Relaxed structures: Pm-3m PdCu3(110) on Pmc21 ScAlN2(100) [wurtzite (11-20)]

5 cells of PdCu3(110) on 3 of ScAlN2(100), with [1-10] along [001]; the film is strained by −3.2% and −4.8% in the plane and +4.1% along its normal. The learned potential PET-MAD placed the film on the substrate, for up to three pairs of terminations. DFT then relaxed up to 6 Å on each side of the interface, with the rest of the substrate held and the rest of the film rigid, and the same atoms of each slab alone.

The interface (Al36Cu75N72Pd25Sc36), relaxed in r2SCAN+rVV10:
244
Lattice="4.9339 0 0 0 17.7466 0 0 0 46.08" pbc="T T F"
N 1.918 2.082 6.867
N 4.385 3.836 6.867
N 1.918 7.997 6.867
N 4.385 9.751 6.867
N 1.918 13.913 6.867
N 4.385 15.666 6.867
Al 0.166 2.229 7.175
Al 2.633 3.689 7.176
Al 0.166 8.144 7.175
Al 2.633 9.604 7.176
Al 0.166 14.06 7.175
Al 2.633 15.52 7.176
Sc 2.455 1.004 8.484
Sc 4.923 4.914 8.485
Sc 2.455 6.919 8.484
Sc 4.923 10.83 8.485
Sc 2.455 12.835 8.484
Sc 4.923 16.745 8.485
N 4.599 1.103 8.57
N 2.132 4.816 8.57
N 4.599 7.018 8.57
N 2.132 10.731 8.57
N 4.599 12.934 8.57
N 2.132 16.647 8.57
Al 0.088 2.025 10.225
N 1.971 2.114 10.173
N 4.437 3.802 10.173
Al 2.554 3.891 10.224
Al 0.088 7.941 10.225
N 1.971 8.029 10.173
N 4.437 9.717 10.173
Al 2.554 9.806 10.224
Al 0.088 13.856 10.225
N 1.971 13.945 10.173
N 4.437 15.633 10.173
Al 2.554 15.722 10.224
Sc 2.464 1.038 11.852
N 4.626 1.085 11.852
N 2.159 4.83 11.852
Sc 4.931 4.878 11.852
Sc 2.464 6.953 11.852
N 4.626 7.001 11.852
N 2.159 10.746 11.852
Sc 4.931 10.793 11.852
Sc 2.464 12.869 11.852
N 4.626 12.917 11.852
N 2.159 16.661 11.852
Sc 4.931 16.709 11.852
Al 0.092 2.013 13.513
N 1.97 2.132 13.513
N 4.437 3.784 13.513
Al 2.559 3.903 13.513
Al 0.092 7.928 13.513
N 1.97 8.047 13.513
N 4.437 9.7 13.513
Al 2.559 9.818 13.513
Al 0.092 13.844 13.513
N 1.97 13.963 13.513
N 4.437 15.615 13.513
Al 2.559 15.734 13.513
Sc 2.464 1.038 15.174
N 4.626 1.085 15.174
N 2.159 4.83 15.174
Sc 4.931 4.878 15.174
Sc 2.464 6.953 15.174
N 4.626 7.001 15.174
N 2.159 10.746 15.174
Sc 4.931 10.793 15.174
Sc 2.464 12.869 15.174
N 4.626 12.917 15.174
N 2.159 16.661 15.174
Sc 4.931 16.709 15.174
Al 0.092 2.013 16.835
N 1.97 2.132 16.835
N 4.437 3.784 16.835
Al 2.559 3.903 16.835
Al 0.092 7.928 16.835
N 1.97 8.047 16.835
N 4.437 9.7 16.835
Al 2.559 9.818 16.835
Al 0.092 13.844 16.835
N 1.97 13.963 16.835
N 4.437 15.615 16.835
Al 2.559 15.734 16.835
Sc 2.464 1.038 18.496
N 4.626 1.085 18.496
N 2.159 4.83 18.496
Sc 4.931 4.878 18.496
Sc 2.464 6.953 18.496
N 4.626 7.001 18.496
N 2.159 10.746 18.496
Sc 4.931 10.793 18.496
Sc 2.464 12.869 18.496
N 4.626 12.917 18.496
N 2.159 16.661 18.496
Sc 4.931 16.709 18.496
Al 0.092 2.013 20.156
N 1.97 2.132 20.156
N 4.437 3.784 20.156
Al 2.559 3.903 20.156
Al 0.092 7.928 20.156
N 1.97 8.047 20.156
N 4.437 9.7 20.156
Al 2.559 9.818 20.156
Al 0.092 13.844 20.156
N 1.97 13.963 20.156
N 4.437 15.615 20.156
Al 2.559 15.734 20.156
Sc 2.453 1.04 21.829
N 4.615 1.085 21.797
N 2.144 4.848 21.766
Sc 4.93 4.899 21.791
Sc 2.456 6.954 21.843
N 4.619 7.007 21.819
N 2.148 10.751 21.794
Sc 4.92 10.809 21.825
Sc 2.456 12.876 21.821
N 4.61 12.929 21.793
N 2.148 16.664 21.811
Sc 4.918 16.708 21.828
Al 0.074 2.045 23.428
Al 2.539 3.94 23.409
Al 2.547 9.794 23.42
N 1.956 2.163 23.49
N 4.418 3.823 23.458
Al 0.082 7.935 23.469
N 1.967 8.017 23.537
N 4.427 9.702 23.475
Al 0.065 13.846 23.455
N 1.951 13.965 23.506
N 4.426 15.632 23.52
Al 2.54 15.747 23.48
N 2.093 5.029 24.91
N 4.537 12.74 24.928
N 4.551 1.09 24.99
N 2.088 10.738 24.99
N 2.122 16.777 25.045
Sc 4.886 4.901 25.112
N 4.552 7.012 25.101
Sc 2.407 12.799 25.118
Sc 2.412 1.095 25.183
Sc 4.861 10.711 25.208
Sc 4.869 16.803 25.157
Sc 2.386 7.051 25.297
Cu 2.296 9.719 26.612
Cu 2.319 4.438 26.713
Pd 4.734 8.464 26.684
Pd 4.702 2.12 26.92
Cu 2.207 16.285 26.958
Pd 4.7 12.916 27.072
Cu 2.219 2.169 27.539
Pd 4.633 5.691 27.5
Pd 4.651 16.045 27.538
Cu 2.212 12.61 27.642
Cu 0.974 0.307 28.449
Cu 0.936 10.72 28.363
Cu 3.543 10.755 28.389
Cu 3.479 0.326 28.46
Cu 3.42 7.565 28.619
Cu 0.95 3.815 28.685
Cu 3.526 3.779 28.722
Cu 1.003 7.518 28.659
Cu 3.442 14.341 28.79
Cu 1.007 14.366 28.776
Pd 2.247 5.648 29.848
Cu 4.705 12.497 29.841
Pd 2.238 16.303 29.799
Cu 4.705 1.972 29.926
Pd 2.231 1.989 30.027
Cu 4.709 5.641 30.039
Cu 4.698 9.202 29.97
Pd 2.229 9.262 29.956
Pd 2.231 12.516 30.062
Cu 4.705 16.272 30.057
Cu 1.01 0.238 31.333
Cu 3.463 0.241 31.329
Cu 1.01 3.827 31.291
Cu 3.461 3.824 31.301
Cu 1.02 7.384 31.301
Cu 3.459 7.388 31.295
Cu 1.018 14.453 31.29
Cu 3.457 14.451 31.292
Cu 0.986 10.886 31.398
Cu 3.483 10.886 31.395
Cu 2.237 2.033 32.655
Pd 4.704 2.033 32.655
Cu 2.237 5.582 32.655
Pd 4.704 5.582 32.655
Cu 2.237 9.131 32.655
Pd 4.704 9.131 32.655
Cu 2.237 12.681 32.655
Pd 4.704 12.681 32.655
Cu 2.237 16.23 32.655
Pd 4.704 16.23 32.655
Cu 1.003 0.258 34.005
Cu 3.47 0.258 34.005
Cu 1.003 3.807 34.005
Cu 3.47 3.807 34.005
Cu 1.003 7.356 34.005
Cu 3.47 7.356 34.005
Cu 1.003 10.906 34.005
Cu 3.47 10.906 34.005
Cu 1.003 14.455 34.005
Cu 3.47 14.455 34.005
Pd 2.239 2.033 35.325
Cu 4.705 2.033 35.323
Pd 2.239 5.582 35.325
Cu 4.705 5.582 35.323
Pd 2.239 9.131 35.325
Cu 4.705 9.131 35.323
Pd 2.239 12.681 35.325
Cu 4.705 12.68 35.323
Pd 2.239 16.23 35.325
Cu 4.705 16.23 35.323
Cu 1.002 0.258 36.657
Cu 3.474 0.258 36.66
Cu 1.002 3.808 36.657
Cu 3.474 3.808 36.66
Cu 1.002 7.357 36.657
Cu 3.474 7.357 36.66
Cu 1.002 10.906 36.657
Cu 3.474 10.906 36.66
Cu 1.002 14.456 36.657
Cu 3.474 14.456 36.66
Cu 2.239 2.033 38.014
Pd 4.706 2.033 38.031
Cu 2.239 5.582 38.014
Pd 4.706 5.582 38.031
Cu 2.239 9.131 38.014
Pd 4.706 9.131 38.031
Cu 2.239 12.681 38.014
Pd 4.706 12.681 38.031
Cu 2.239 16.23 38.014
Pd 4.706 16.23 38.031
Cu 1.042 0.258 39.255
Cu 3.435 0.257 39.256
Cu 1.042 3.807 39.255
Cu 3.435 3.807 39.256
Cu 1.042 7.357 39.255
Cu 3.435 7.356 39.256
Cu 1.042 10.906 39.255
Cu 3.435 10.905 39.256
Cu 1.042 14.455 39.255
Cu 3.435 14.455 39.256
